Relaxed surfaces of Ti2Co12P7 (P-6)

Miller indices refer to the conventional cell with roughly a = 8.8 Å, c = 3.5 Å. A slab's termination, or an adsorbate's site, needn't be the most stable one. Unless it was free, the lattice is the bulk crystal's, which may come from another functional.

A (12-31) slab (60 Co, 35 P and 10 Ti atoms, net moment 42.3 μB), relaxed in r2SCAN with the first 33 atoms held:
105
Lattice="9.4443 0 0 -1.5212 11.0976 0 0 0 24.8891" pbc="T T F"
Co 1.784 7.006 10.632
P 0.71 4.98 10.678
P 3.817 3.208 10.765
Co 4.871 5.161 10.81
P 9.398 0.053 10.893
P 7.355 2.897 11.781
P 7.923 7.624 11.886
P 1.949 10.885 11.872
Co 3.917 7.142 11.984
Co 0.607 8.887 12.043
P 5.021 9.09 12.006
Co 7.144 5.279 12.1
Ti 6.003 0.618 12.256
Co 0.092 6.337 12.322
Co 3.281 1.952 12.411
Co 5.385 3.354 12.433
Co -0.155 3.857 12.372
Co 1.439 0.276 12.528
Co 8.677 1.413 12.593
Ti 2.561 4.709 12.625
Co 7.214 9.883 12.624
Co 3.064 9.361 12.848
P 1.991 7.335 12.893
P 5.097 5.563 12.981
Co 6.151 7.516 13.025
P 1.235 2.408 13.108
P 8.636 5.251 13.996
P 4.751 2.142 14.088
P -0.241 9.979 14.102
P 7.822 0.347 14.221
Co 5.197 9.497 14.2
Co 3.409 0.144 14.258
Co -1.02 7.634 14.315
P 3.232 9.324 7.356
P 5.454 2.966 7.46
P -0.694 6.19 7.476
P 2.45 4.4 7.566
Co 4.648 0.497 7.827
Co 1.357 2.43 7.803
Co 7.008 1.585 7.867
Co 7.233 4.223 7.881
Co 5.181 10.258 7.947
Ti 1.888 6.938 8.044
Co -0.728 8.297 7.963
Co 1.23 9.766 7.987
Co 6.722 6.67 8.099
Co 4.658 5.186 8.163
Co 4.558 7.795 8.153
Ti 9.43 0.013 8.408
P 2.566 0.794 8.424
P 8.791 2.649 8.371
Co 0.451 4.659 8.404
Co 3.643 2.811 8.544
P 6.619 8.814 8.53
P 6.083 0.551 9.541
P 6.662 5.326 9.715
P 0.655 8.544 9.65
Co 2.625 4.761 9.764
Co -0.682 6.523 9.833
P 3.757 6.722 9.789
Co 5.895 2.953 9.85
Ti 3.205 9.416 9.981
Co 8.002 1.503 10.139
Co 8.273 3.971 10.133
Co 4.107 1.031 10.241
Co 0.494 10.695 10.19
Ti 1.294 2.341 10.333
Co 8.065 9.01 10.292
Co 5.9 7.56 10.373
Co 5.871 10.157 10.373
Co 1.377 8.673 14.543
Ti 7.244 2.996 14.557
Co 4.55 4.324 14.632
Co 1.127 6.212 14.589
Co 2.715 2.604 14.733
Co 6.649 5.718 14.667
Co 0.505 3.739 14.803
Co 0.624 1.094 14.878
Ti 3.831 7.025 14.916
Co 5.874 0.615 15.056
P 3.265 9.698 15.102
P 6.393 7.918 15.208
Co 7.417 9.884 15.204
P 2.502 4.745 15.353
Co 0.284 10.161 16.314
Co 8.017 0.763 16.413
Co 4.62 2.52 16.431
P 6.002 4.584 16.431
P 0.497 7.666 16.353
P 2.635 1.334 16.521
Ti 8.596 5.403 16.478
P -0.284 2.785 16.597
Co 2.455 8.628 16.791
Ti 5.159 9.514 16.823
Co 2.695 11.019 16.796
Co 5.876 6.72 16.873
Co 7.895 8.134 16.864
Co 1.863 3.431 16.979
Co 3.965 4.983 16.973
Co 1.863 6.14 16.974
Co 7.105 2.933 17.073
P 6.038 1.007 17.286
P 7.681 10.249 17.392
Co 0.757 1.082 17.473
P 3.856 7.163 17.532

A (10-10) slab (24 Co, 14 P and 4 Ti atoms, net moment 17.1 μB), relaxed in r2SCAN with the first 17 atoms held:
42
Lattice="3.4774 0 0 0 8.7808 0 0 0 28.8167" pbc="T T F"
P 0 8.014 11.523
Co 0 1.353 11.684
Co 1.739 2.928 12.629
P 1.739 5.128 12.824
Co 0 6.592 13.131
Ti 1.739 0 13.43
P 0 2.035 13.72
Co 0 4.22 13.862
Co 1.739 5.842 14.954
P 0 7.512 15.047
Co 1.739 2.79 15.213
Co 0 0.835 15.475
P 0 4.39 15.965
Co 1.739 8.011 16.366
P 1.739 1.302 16.896
Co 0 6.296 16.868
Co 0 2.655 17.163
P 0 3.103 7.449
Co 1.739 1.356 7.604
Co 1.739 7.504 7.84
Co 0 5.195 8.062
P 0 8.775 8.08
Co 1.739 3.594 8.792
P 1.739 5.731 9.248
Co 0 1.878 9.297
Co 0 7.125 9.562
Co 1.739 0.142 10.102
P 1.739 2.346 10.574
Ti 0 4.39 10.896
Co 1.739 6.615 11.282
Co 1.739 4.534 17.757
P 1.739 6.762 18.17
Ti 0 8.756 18.595
Co 1.739 2.19 18.901
P 0 3.583 19.132
Co 0 5.776 19.233
Co 1.739 7.224 20.275
P 1.739 0.763 20.564
Co 0 2.161 20.749
Ti 1.739 4.535 20.706
P 0 6.321 21.369
Co 0 8.529 21.358

A (20-21) slab (48 Co, 28 P and 8 Ti atoms, net moment 33.1 μB), relaxed in r2SCAN with the first 32 atoms held:
84
Lattice="8.7808 0 0 4.3904 10.3051 0 0 0 25.0652" pbc="T T F"
P 2.04 3.76 10.556
Co 11.72 8.483 10.949
Co 6.579 0.697 11.002
Co 6.548 3.225 11.046
Co 11.265 5.897 10.958
Co 5.991 8.292 11.123
Co 6.126 5.68 11.157
P 2.355 0.262 11.399
Co 0.17 0.157 11.495
Co 1.463 2.241 11.946
Co 9.551 7.442 11.902
P 8.043 2.097 12.077
Ti 8.781 4.694 12.059
P 7.479 7.05 12.259
P 10.049 9.588 12.295
Ti 4.39 1.65 12.486
P 5.157 4.231 12.482
Co 3.037 4.111 12.591
Co 7.945 9.273 12.583
Co 4.241 6.437 12.82
P 4.39 8.911 12.914
P 10.82 6.107 13.122
Co 7.329 0.525 13.515
Co 11.265 8.244 13.524
Co 6.579 3.044 13.568
Co 6.548 5.572 13.612
Co 1.601 0.334 13.689
Co 6.126 8.026 13.723
P 2.355 2.609 13.965
Co 8.951 2.504 14.061
Co 10.244 4.588 14.512
Co 9.551 9.788 14.468
P 9.592 10.028 7.348
Co 7.469 9.875 7.631
Co 4.312 1.811 7.838
P 4.41 4.32 7.786
P 2.102 1.496 8.012
Co 2.452 3.599 8.385
Co 6.558 0.977 8.512
Co 10.968 8.759 8.525
Co 6.157 3.356 8.593
Co 3.113 6.099 8.579
Co 5.738 5.905 8.718
P 6.724 8.161 8.73
Co 4.55 8.137 8.929
Co 9.569 5.034 9.352
P 12.469 10.104 9.434
Co 5.864 10.226 9.389
Ti 8.85 2.313 9.55
P 7.467 4.714 9.608
P 10.014 7.163 9.577
Ti 8.76 9.54 9.789
P 5.171 1.91 9.911
Co 7.923 6.9 10.018
Co 3.046 1.798 10.065
Co 4.263 4.152 10.23
P 4.401 6.606 10.363
P 8.037 4.439 14.648
Ti 8.773 7.015 14.658
P 5.67 1.63 14.848
P 7.455 9.399 14.783
Ti 4.353 3.994 15.03
P 5.187 6.624 15.021
Co 3.563 1.315 15.133
Co 3.052 6.499 15.204
Co 4.281 8.997 15.214
P 8.776 1.036 15.701
P 10.923 8.524 15.756
Co 6.83 0.307 16.103
Co 7.345 2.845 16.086
Co 1.58 2.668 16.197
Co 6.581 5.415 16.199
Co 6.534 7.967 16.21
Co 1.777 0.029 16.338
Co 8.888 4.826 16.627
P 2.236 4.989 16.633
Ti 8.739 9.489 16.875
Co 5.22 1.808 16.991
Co 10.132 6.988 16.951
P 8.035 6.871 17.246
Ti 4.449 6.087 17.267
P 3.112 1.436 17.383
P 5.77 3.859 17.414
Co 3.633 3.633 17.464

A (21-31) slab (60 Co, 35 P and 10 Ti atoms, net moment 47.9 μB), relaxed in r2SCAN with the first 35 atoms held:
105
Lattice="9.4443 0 0 1.5212 11.0976 0 0 0 25.5137" pbc="T T F"
Co 4.791 0.315 10.871
P 2.802 1.795 10.876
P 4.347 5.117 10.968
Co 2.779 6.79 11.012
Co 7.65 9.187 11.28
Co 8.319 6.76 11.518
Co 9.352 4.506 11.781
Co 3.603 9.037 11.829
P 2.133 10.723 11.917
Co 0.673 2.028 12.128
P 5.649 9.761 12.242
P 5.704 2.004 12.332
Co 2.643 0.309 12.365
Ti 5.603 7.064 12.353
Co 7.66 2.861 12.552
Co 5.528 4.218 12.605
Ti 7.524 0.058 12.723
P 7.454 5.137 12.742
P 8.973 8.466 12.811
Co 3.293 5.28 12.915
Co 1.02 6.575 12.954
Co 3.511 2.67 13.086
P 1.521 4.15 13.092
P 3.067 7.472 13.184
Co 1.499 9.145 13.228
Co 4.849 0.444 13.496
Co 7.039 9.115 13.733
Co 0.801 0.294 14.045
Co 8.072 6.861 13.996
P 8.776 1.98 14.133
Co 8.837 4.383 14.343
P 2.847 1.018 14.458
P 4.424 4.359 14.548
Co 1.363 2.664 14.58
Ti 4.323 9.419 14.569
Co 6.185 4.344 7.434
Co 3.886 10.954 7.436
P 4.691 6.057 7.465
P 8.17 4.981 7.787
Co 4.78 8.381 7.829
P 9.795 8.337 7.909
Co 6.716 6.702 7.962
Ti 8.101 2.317 8.207
Co 2.286 9.217 8.151
Co 9.535 10.461 8.232
P 0.407 0.377 8.253
Co 5.924 0.55 8.442
P 2.121 3.736 8.429
P 5.72 10.419 8.417
Ti 2.312 6.421 8.503
Co 7.572 9.033 8.626
P 5.6 2.68 8.661
Co 3.6 1.621 8.791
Co 4.094 4.391 8.791
Co 8.933 6.747 8.992
Co 9.647 4.363 9.232
Co 1.181 2.079 9.432
Co 4.913 6.658 9.654
P 3.438 8.383 9.713
Co 3.503 10.816 9.919
P 6.959 7.408 10.01
Ti 6.905 4.724 10.093
Co 5.461 9.072 10.14
P 8.487 10.739 10.112
Co 8.938 0.498 10.342
Co 6.816 1.86 10.382
Ti 10.313 8.786 10.491
P 8.768 2.776 10.553
P 10.234 6.098 10.582
Co 4.595 2.932 10.704
Co 2.299 4.203 10.724
Co 6.389 5.219 14.807
Co 4.252 6.58 14.823
Ti 6.24 2.38 15.014
P 6.195 7.497 15
P 7.654 10.815 15.049
Co 2.025 7.631 15.109
Co 9.174 8.916 15.219
Co 2.231 5.016 15.292
P 9.685 6.459 15.285
Co 8.152 0.393 15.418
P 1.76 9.821 15.393
Co 3.571 2.79 15.728
Co 4.172 0.383 16.033
Co 8.933 2.666 16.263
Co 6.777 9.218 16.294
P 7.486 4.443 16.503
Co 7.679 6.778 16.548
Ti 1.388 0.675 16.591
P 1.542 3.317 16.758
Co 9.567 5.024 16.812
Ti 4.809 4.766 16.945
P 3.14 6.817 16.874
Co 5.115 7.6 16.942
Co 2.904 8.993 17.005
P 4.806 9.869 17.145
Co 6.391 0.216 17.219
Co 10.222 7.456 17.224
P 4.902 1.999 17.331
Co 10.223 10.019 17.397
P 8.463 8.784 17.528
P 8.382 1.065 17.601
Co 6.871 2.718 17.572
Co 2.282 5.125 17.819
Co 3.14 2.897 18.161

A (11-21) slab (48 Co, 28 P and 8 Ti atoms, net moment 32.5 μB), relaxed in r2SCAN with the first 32 atoms held:
84
Lattice="9.4443 0 0 -2.8016 9.0192 0 0 0 25.5995" pbc="T T F"
Co 5.385 2.21 10.92
Co -0.155 2.712 10.984
Co 7.144 4.158 11.07
P 1.235 1.127 11.342
Ti 2.561 3.477 11.439
Co 3.917 5.993 11.416
P -1.521 6.483 11.439
Co 0.092 5.129 11.545
Co 0.607 7.67 11.901
P 5.021 7.875 11.915
P 5.097 4.217 11.994
P 4.751 0.629 12.226
P 1.991 5.956 12.344
Co 6.151 6.099 12.516
Co -2.231 8.492 12.709
Ti 7.283 1.34 12.802
Co 3.064 7.931 12.798
P -0.809 3.665 12.901
Co 2.719 0.941 12.981
Co 0.514 2.028 13.325
Co 4.561 2.595 13.28
Co 6.665 3.949 13.646
Co 1.125 4.451 13.71
Co -1.02 5.896 13.796
P 2.515 2.866 14.068
Co 5.197 7.731 14.141
Ti 3.841 5.215 14.165
P -0.241 8.222 14.165
Co 1.373 6.867 14.271
Co 4.689 0.389 14.627
P 9.102 0.594 14.641
P 6.378 5.955 14.72
P 6.105 0.416 7.456
Co 6.791 6.531 7.617
Ti 2.101 7.207 7.711
Co -0.73 8.078 7.818
Co 4.512 7.758 8.091
Co 4.113 0.513 8.217
Co 8.041 1.09 8.24
Co 5.949 2.395 8.486
P 6.643 8.528 8.455
P 6.692 4.618 8.592
Co 8.341 3.337 8.799
Ti 1.309 1.711 8.92
Co 2.632 4.189 8.897
P 3.785 6.055 9.145
P 3.835 2.465 9.152
Co -0.878 5.918 9.301
P 0.65 4.258 9.533
P 0.61 7.933 9.517
Co 4.926 4.348 9.777
Co 1.755 6.215 10.04
Co 5.987 6.737 9.981
Ti 3.198 8.662 10.124
P 7.368 1.961 10.169
Co -1.396 8.254 10.242
Co 3.295 0.86 10.549
Co 8.641 0.275 10.564
P 6.044 2.386 14.954
P 3.265 7.697 15.061
Co -2.031 7.852 15.209
Co 1.894 1.17 15.448
Co 7.149 0.64 15.502
Ti -0.832 3.106 15.611
Co 4.026 2.662 15.673
P 0.474 5.441 15.735
Co 1.807 3.766 16.011
Co 5.824 4.373 16.088
Co 2.425 6.241 16.421
Co 0.29 7.835 16.356
Co -1.559 5.748 16.451
Ti 5.154 7.107 16.675
P 3.801 4.652 16.83
Co 9.279 0.428 16.86
Co 2.683 8.547 17.019
P 3.91 0.961 17.069
Co 5.963 2.14 17.236
P -1.729 7.7 17.401
P 0.953 2.393 17.476
P 7.303 4.059 17.666
P 7.306 0.422 17.773
Co 3.108 2.84 17.896
Co 2.025 0.533 17.967
Co 8.363 2.297 18.089
